Relaxed crystal structures

MgMnO(PO4) (Cc), relaxed in r2SCAN+U:
{"group": "Cc", "cell": {"a": 6.769, "b": 8.294, "c": 6.79, "beta": 113.69}, "sites": [["Mg", "4a", 0, 0.1823, 0], ["Mn", "4a", 0.0647, 0.4911, 0.7987], ["P", "4a", 0.0826, 0.1451, 0.5565], ["O", "4a", 0.0214, 0.2373, 0.7187], ["O", "4a", 0.0715, 0.4114, 0.0563], ["O", "4a", 0.1754, 0.2641, 0.4417], ["O", "4a", 0.2388, 0.0045, 0.668], ["O", "4a", 0.3898, 0.4501, 0.8932]]}
